Relaxed surfaces of InBi11Pd6 (Pmm2)

Miller indices refer to the conventional cell with roughly a = 4.8 Å, b = 14.4 Å, c = 6.8 Å. A slab's termination, or an adsorbate's site, needn't be the most stable one. Unless it was free, the lattice is the bulk crystal's, which may come from another functional.

A (031) slab (22 Bi, 2 In and 12 Pd atoms), relaxed in RPBE with the first 18 atoms held:
36
Lattice="4.8535 0 0 0 25.3723 0 0 0 20.5471" pbc="T T F"
Pd 0 0.059 8.318
Pd 2.427 4.301 8.301
Pd 2.427 12.722 8.302
Pd 0 16.897 8.329
Pd 2.427 21.191 8.336
Bi 2.427 1.468 9.319
Bi 0 5.694 9.294
Bi 2.427 9.897 9.283
In 0 14.12 9.294
Bi 2.427 18.339 9.304
Bi 0 22.587 9.324
Bi 2.427 12.742 11.223
Bi 0 0.045 11.317
Bi 2.427 4.277 11.314
Bi 0 8.507 11.31
Bi 0 16.904 11.272
Bi 2.427 21.108 11.352
Pd 0 14.123 12.234
Bi 0 2.874 7.424
Bi 2.427 7.091 7.395
Bi 0 19.79 7.448
Bi 2.427 24.025 7.425
Bi 0 11.351 7.469
Bi 2.427 15.471 7.485
Pd 0 8.501 8.342
Pd 2.427 9.948 12.249
Pd 2.427 1.445 12.27
Pd 0 5.679 12.272
Pd 2.427 18.273 12.25
Pd 0 22.584 12.253
In 0 19.712 13.027
Bi 0 2.866 13.193
Bi 2.427 7.102 13.176
Bi 0 11.321 13.195
Bi 2.427 15.505 13.19
Bi 2.427 23.98 13.196

A (031) slab (22 Bi, 2 In and 12 Pd atoms), relaxed in RPBE with the first 18 atoms held:
36
Lattice="4.8535 0 0 0 25.3723 0 0 0 20.5471" pbc="T T F"
Bi 2.427 7.091 6.145
Bi 0 2.874 6.174
Bi 0 11.351 6.219
Bi 2.427 15.471 6.235
Bi 0 19.79 6.198
Bi 2.427 24.025 6.175
Pd 0 0.059 7.068
Pd 2.427 4.301 7.051
Pd 0 8.501 7.092
Pd 2.427 12.722 7.052
Pd 0 16.897 7.079
Pd 2.427 21.191 7.086
Bi 0 5.694 8.044
Bi 2.427 9.897 8.033
In 0 14.12 8.044
Bi 2.427 1.468 8.069
Bi 2.427 18.339 8.054
Bi 0 22.587 8.074
Bi 2.427 12.638 10.147
Bi 0 16.743 10.149
Bi 2.427 21.191 10.246
Bi 0 0.076 10.296
Bi 2.427 4.277 10.307
Bi 0 8.492 10.296
Pd 0 14.012 10.927
Pd 2.427 18.238 11.025
Pd 2.427 9.89 11.136
Pd 0 22.621 11.088
Pd 2.427 1.463 11.151
Pd 0 5.676 11.164
In 0 19.658 11.762
Bi 2.427 15.452 12.024
Bi 2.427 7.084 12.15
Bi 0 11.282 12.14
Bi 2.427 23.994 12.122
Bi 0 2.871 12.161

A (031) slab (22 Bi, 2 In and 12 Pd atoms), relaxed in RPBE with the first 18 atoms held:
36
Lattice="4.8535 0 0 0 25.3723 0 0 0 20.5471" pbc="T T F"
Bi 0 2.866 6.104
Bi 2.427 7.102 6.121
Bi 0 11.321 6.102
Bi 2.427 15.505 6.107
Bi 2.427 23.98 6.101
In 0 19.712 6.27
Pd 2.427 1.445 7.027
Pd 0 5.679 7.025
Pd 2.427 9.948 7.048
Pd 2.427 18.273 7.047
Pd 0 22.584 7.044
Pd 0 14.123 7.063
Bi 2.427 21.108 7.946
Bi 0 0.045 7.98
Bi 2.427 4.277 7.983
Bi 0 8.507 7.987
Bi 0 16.904 8.025
Bi 2.427 12.742 8.074
Bi 2.427 18.377 10.149
Bi 0 22.594 10.136
Bi 2.427 1.46 10.214
Bi 0 5.68 10.232
Bi 2.427 9.888 10.193
In 0 14.179 10.204
Pd 2.427 12.806 10.964
Pd 0 16.925 10.978
Pd 2.427 21.186 10.994
Pd 0 0.042 11.065
Pd 2.427 4.275 11.083
Pd 0 8.501 11.058
Bi 0 11.39 11.909
Bi 2.427 15.513 11.938
Bi 0 19.804 11.976
Bi 2.427 24.004 12.03
Bi 0 2.857 12.063
Bi 2.427 7.085 12.072

A (031) slab with CO2H added as an adsorbate (44 Bi, 1 C, 1 H, 4 In, 2 O and 24 Pd atoms), relaxed in RPBE with the first 36 atoms held:
76
Lattice="9.707 0 0 0 25.3723 0 0 0 20.5471" pbc="T T F"
Bi 2.427 7.091 6.145
Bi 7.28 7.091 6.145
Bi 0 2.874 6.174
Bi 4.854 2.874 6.174
Bi 0 11.351 6.219
Bi 4.854 11.351 6.219
Bi 2.427 15.471 6.235
Bi 7.28 15.471 6.235
Bi 0 19.79 6.198
Bi 4.854 19.79 6.198
Bi 2.427 24.025 6.175
Bi 7.28 24.025 6.175
Pd 0 0.059 7.068
Pd 4.854 0.059 7.068
Pd 2.427 4.301 7.051
Pd 7.28 4.301 7.051
Pd 0 8.501 7.092
Pd 4.854 8.501 7.092
Pd 2.427 12.722 7.052
Pd 7.28 12.722 7.052
Pd 0 16.897 7.079
Pd 4.854 16.897 7.079
Pd 2.427 21.191 7.086
Pd 7.28 21.191 7.086
Bi 0 5.694 8.044
Bi 4.854 5.694 8.044
Bi 2.427 9.897 8.033
Bi 7.28 9.897 8.033
In 0 14.12 8.044
In 4.854 14.12 8.044
Bi 2.427 1.468 8.069
Bi 7.28 1.468 8.069
Bi 2.427 18.339 8.054
Bi 7.28 18.339 8.054
Bi 0 22.587 8.074
Bi 4.854 22.587 8.074
Bi 0 16.632 10.111
Bi 4.854 16.706 10.143
Bi 4.854 0.081 10.24
Bi 2.441 12.576 10.176
Bi 7.266 12.576 10.176
Bi 2.42 4.255 10.32
Bi 7.287 4.255 10.32
Bi 0 8.446 10.332
Bi 4.854 8.446 10.324
Bi 2.383 21.2 10.253
Bi 7.324 21.2 10.253
Bi 0 25.354 10.293
Pd 0 13.938 10.937
Pd 4.854 13.984 10.954
Pd 2.441 18.236 11.012
Pd 7.266 18.236 11.012
Pd 2.413 1.452 11.131
Pd 7.294 1.452 11.131
Pd 4.854 22.604 11.082
Pd 0 5.649 11.2
Pd 4.854 5.638 11.182
Pd 2.431 9.841 11.173
Pd 7.276 9.841 11.173
Pd 0 22.591 11.461
In 0 19.5 11.74
In 4.854 19.673 11.662
Bi 2.426 15.429 12.013
Bi 7.281 15.429 12.013
Bi 4.854 2.849 12.149
Bi 0 2.852 12.16
Bi 2.435 7.067 12.183
Bi 7.272 7.067 12.183
Bi 0 11.243 12.161
Bi 4.854 11.251 12.162
Bi 2.518 24.059 12.153
Bi 7.189 24.059 12.153
C 0 21.906 13.441
O 0 20.708 13.814
O 0 22.846 14.437
H 0 22.355 15.292

A (031) slab with CO2H added as an adsorbate (44 Bi, 1 C, 1 H, 4 In, 2 O and 24 Pd atoms), relaxed in RPBE with the first 36 atoms held:
76
Lattice="9.707 0 0 0 25.3723 0 0 0 20.5471" pbc="T T F"
Bi 2.427 7.091 6.145
Bi 7.28 7.091 6.145
Bi 0 2.874 6.174
Bi 4.854 2.874 6.174
Bi 0 11.351 6.219
Bi 4.854 11.351 6.219
Bi 2.427 15.471 6.235
Bi 7.28 15.471 6.235
Bi 0 19.79 6.198
Bi 4.854 19.79 6.198
Bi 2.427 24.025 6.175
Bi 7.28 24.025 6.175
Pd 0 0.059 7.068
Pd 4.854 0.059 7.068
Pd 2.427 4.301 7.051
Pd 7.28 4.301 7.051
Pd 0 8.501 7.092
Pd 4.854 8.501 7.092
Pd 2.427 12.722 7.052
Pd 7.28 12.722 7.052
Pd 0 16.897 7.079
Pd 4.854 16.897 7.079
Pd 2.427 21.191 7.086
Pd 7.28 21.191 7.086
Bi 0 5.694 8.044
Bi 4.854 5.694 8.044
Bi 2.427 9.897 8.033
Bi 7.28 9.897 8.033
In 0 14.12 8.044
In 4.854 14.12 8.044
Bi 2.427 1.468 8.069
Bi 7.28 1.468 8.069
Bi 2.427 18.339 8.054
Bi 7.28 18.339 8.054
Bi 0 22.587 8.074
Bi 4.854 22.587 8.074
Bi 2.416 12.63 10.167
Bi 7.291 12.63 10.167
Bi 4.854 16.731 10.159
Bi 0 16.798 10.194
Bi 0 0.087 10.325
Bi 4.854 0.056 10.32
Bi 2.424 4.258 10.335
Bi 7.283 4.258 10.335
Bi 0 8.469 10.325
Bi 4.854 8.475 10.317
Bi 2.376 21.168 10.283
Bi 7.331 21.168 10.283
Pd 4.854 14.005 10.941
Pd 0 14.037 10.954
Pd 2.43 18.255 11.022
Pd 7.277 18.255 11.022
Pd 4.854 22.611 11.099
Pd 0 22.657 11.114
Pd 2.432 1.454 11.169
Pd 7.275 1.454 11.169
Pd 0 5.664 11.19
Pd 4.854 5.663 11.183
Pd 2.426 9.878 11.157
Pd 7.281 9.878 11.157
In 4.854 19.681 11.707
In 0 19.616 11.921
Bi 2.424 15.472 12.033
Bi 7.283 15.472 12.033
Bi 0 11.272 12.14
Bi 4.854 11.277 12.134
Bi 0 2.87 12.198
Bi 4.854 2.87 12.184
Bi 2.433 7.089 12.175
Bi 7.274 7.089 12.175
Bi 2.426 24.002 12.157
Bi 7.281 24.002 12.157
H 0 21.825 13.876
C 0 19.94 14.222
O 0 21.247 14.669
O 0 19.028 15.016

A (031) slab (44 Bi, 4 In and 24 Pd atoms), relaxed in RPBE with the first 36 atoms held:
72
Lattice="9.707 0 0 0 25.3723 0 0 0 20.5471" pbc="T T F"
Bi 2.427 7.091 6.145
Bi 7.28 7.091 6.145
Bi 0 2.874 6.174
Bi 4.854 2.874 6.174
Bi 0 11.351 6.219
Bi 4.854 11.351 6.219
Bi 2.427 15.471 6.235
Bi 7.28 15.471 6.235
Bi 0 19.79 6.198
Bi 4.854 19.79 6.198
Bi 2.427 24.025 6.175
Bi 7.28 24.025 6.175
Pd 0 0.059 7.068
Pd 4.854 0.059 7.068
Pd 2.427 4.301 7.051
Pd 7.28 4.301 7.051
Pd 0 8.501 7.092
Pd 4.854 8.501 7.092
Pd 2.427 12.722 7.052
Pd 7.28 12.722 7.052
Pd 0 16.897 7.079
Pd 4.854 16.897 7.079
Pd 2.427 21.191 7.086
Pd 7.28 21.191 7.086
Bi 0 5.694 8.044
Bi 4.854 5.694 8.044
Bi 2.427 9.897 8.033
Bi 7.28 9.897 8.033
In 0 14.12 8.044
In 4.854 14.12 8.044
Bi 2.427 1.468 8.069
Bi 7.28 1.468 8.069
Bi 2.427 18.339 8.054
Bi 7.28 18.339 8.054
Bi 0 22.587 8.074
Bi 4.854 22.587 8.074
Bi 2.428 12.603 10.171
Bi 7.28 12.603 10.171
Bi 0 16.713 10.157
Bi 4.854 16.717 10.156
Bi 2.428 21.178 10.238
Bi 7.279 21.178 10.238
Bi 0 0.052 10.314
Bi 4.854 0.057 10.313
Bi 2.427 4.245 10.333
Bi 7.28 4.245 10.333
Bi 0 8.458 10.328
Bi 4.854 8.457 10.328
Pd 0 13.995 10.938
Pd 4.854 14.001 10.937
Pd 2.426 18.233 11.022
Pd 7.281 18.233 11.022
Pd 0 22.606 11.099
Pd 4.854 22.61 11.098
Pd 2.426 1.437 11.166
Pd 7.281 1.437 11.166
Pd 4.854 5.647 11.184
Pd 0 5.65 11.185
Pd 2.428 9.863 11.164
Pd 7.279 9.863 11.164
In 0 19.65 11.767
In 4.854 19.648 11.767
Bi 2.426 15.443 12.028
Bi 7.281 15.443 12.028
Bi 0 11.266 12.148
Bi 4.854 11.268 12.147
Bi 2.426 23.992 12.14
Bi 7.281 23.992 12.14
Bi 0 2.855 12.185
Bi 4.854 2.855 12.184
Bi 2.427 7.077 12.177
Bi 7.28 7.077 12.177

A (031) slab with CO2H added as an adsorbate (44 Bi, 1 C, 1 H, 4 In, 2 O and 24 Pd atoms), relaxed in RPBE with the first 36 atoms held:
76
Lattice="9.707 0 0 0 25.3723 0 0 0 20.5471" pbc="T T F"
Bi 2.427 7.091 6.145
Bi 7.28 7.091 6.145
Bi 0 2.874 6.174
Bi 4.854 2.874 6.174
Bi 0 11.351 6.219
Bi 4.854 11.351 6.219
Bi 2.427 15.471 6.235
Bi 7.28 15.471 6.235
Bi 0 19.79 6.198
Bi 4.854 19.79 6.198
Bi 2.427 24.025 6.175
Bi 7.28 24.025 6.175
Pd 0 0.059 7.068
Pd 4.854 0.059 7.068
Pd 2.427 4.301 7.051
Pd 7.28 4.301 7.051
Pd 0 8.501 7.092
Pd 4.854 8.501 7.092
Pd 2.427 12.722 7.052
Pd 7.28 12.722 7.052
Pd 0 16.897 7.079
Pd 4.854 16.897 7.079
Pd 2.427 21.191 7.086
Pd 7.28 21.191 7.086
Bi 0 5.694 8.044
Bi 4.854 5.694 8.044
Bi 2.427 9.897 8.033
Bi 7.28 9.897 8.033
In 0 14.12 8.044
In 4.854 14.12 8.044
Bi 2.427 1.468 8.069
Bi 7.28 1.468 8.069
Bi 2.427 18.339 8.054
Bi 7.28 18.339 8.054
Bi 0 22.587 8.074
Bi 4.854 22.587 8.074
Bi 0.001 16.73 10.141
Bi 2.427 12.612 10.172
Bi 7.28 12.611 10.172
Bi 4.855 16.719 10.153
Bi 0.001 0.127 10.313
Bi 4.854 0.058 10.316
Bi 2.425 4.26 10.341
Bi 7.282 4.26 10.341
Bi 0 8.467 10.331
Bi 4.854 8.471 10.323
Bi 2.357 21.163 10.301
Bi 7.353 21.163 10.302
Pd 0 14.007 10.938
Pd 4.854 14.001 10.944
Pd 2.429 18.255 11.029
Pd 7.283 18.255 11.032
Pd 0.001 22.734 11.049
Pd 4.855 22.594 11.077
Pd 2.44 1.461 11.173
Pd 7.268 1.462 11.173
Pd 0 5.663 11.194
Pd 4.854 5.665 11.185
Pd 2.428 9.871 11.165
Pd 7.279 9.871 11.165
In 4.855 19.676 11.696
Bi 2.417 15.46 12.023
Bi 7.291 15.46 12.024
In 0.002 19.46 12.042
Bi 2.435 24.001 12.14
Bi 7.274 24.001 12.14
Bi 0 2.879 12.212
Bi 4.854 2.874 12.192
Bi 2.432 7.088 12.18
Bi 7.275 7.088 12.18
Bi 0 11.274 12.151
Bi 4.853 11.27 12.15
O 0 20.534 14.114
O 0.008 18.292 14.234
C 0.004 19.435 14.772
H 0.007 19.509 15.88

A (031) slab with CO2H added as an adsorbate (44 Bi, 1 C, 1 H, 4 In, 2 O and 24 Pd atoms), relaxed in RPBE with the first 36 atoms held:
76
Lattice="9.707 0 0 0 25.3723 0 0 0 20.5471" pbc="T T F"
Bi 2.427 7.091 6.145
Bi 7.28 7.091 6.145
Bi 0 2.874 6.174
Bi 4.854 2.874 6.174
Bi 0 11.351 6.219
Bi 4.854 11.351 6.219
Bi 2.427 15.471 6.235
Bi 7.28 15.471 6.235
Bi 0 19.79 6.198
Bi 4.854 19.79 6.198
Bi 2.427 24.025 6.175
Bi 7.28 24.025 6.175
Pd 0 0.059 7.068
Pd 4.854 0.059 7.068
Pd 2.427 4.301 7.051
Pd 7.28 4.301 7.051
Pd 0 8.501 7.092
Pd 4.854 8.501 7.092
Pd 2.427 12.722 7.052
Pd 7.28 12.722 7.052
Pd 0 16.897 7.079
Pd 4.854 16.897 7.079
Pd 2.427 21.191 7.086
Pd 7.28 21.191 7.086
Bi 0 5.694 8.044
Bi 4.854 5.694 8.044
Bi 2.427 9.897 8.033
Bi 7.28 9.897 8.033
In 0 14.12 8.044
In 4.854 14.12 8.044
Bi 2.427 1.468 8.069
Bi 7.28 1.468 8.069
Bi 2.427 18.339 8.054
Bi 7.28 18.339 8.054
Bi 0 22.587 8.074
Bi 4.854 22.587 8.074
Bi 2.426 12.621 10.161
Bi 7.277 12.609 10.174
Bi 4.903 16.755 10.184
Bi 9.651 16.755 10.189
Bi 2.442 21.215 10.183
Bi 0.002 0.049 10.324
Bi 4.85 0.064 10.32
Bi 2.427 4.246 10.339
Bi 7.278 4.248 10.336
Bi 4.853 8.465 10.327
Bi 9.705 8.466 10.323
Bi 7.271 21.151 10.345
Pd 4.857 14.012 10.941
Pd 9.7 14.015 10.935
Pd 2.433 18.157 10.93
Pd 7.255 18.305 11.145
Pd 4.866 22.62 11.082
Pd 9.705 22.605 11.107
Pd 2.424 1.439 11.17
Pd 7.282 1.438 11.165
Pd 4.854 5.656 11.184
Pd 9.705 5.654 11.181
Pd 2.424 9.872 11.16
Pd 7.281 9.867 11.163
In 0.194 19.691 11.901
In 4.705 19.678 11.881
Bi 2.426 15.439 12.002
Bi 4.853 11.267 12.145
Bi 9.705 11.271 12.141
Bi 7.277 15.445 12.07
Bi 4.855 2.856 12.189
Bi 9.704 2.855 12.184
Bi 2.423 7.08 12.171
Bi 7.282 7.08 12.176
Bi 2.435 23.98 12.156
Bi 7.281 23.984 12.164
O 1.641 19.841 13.969
O 3.945 19.829 14.03
C 2.765 19.888 14.532
H 2.762 19.997 15.643
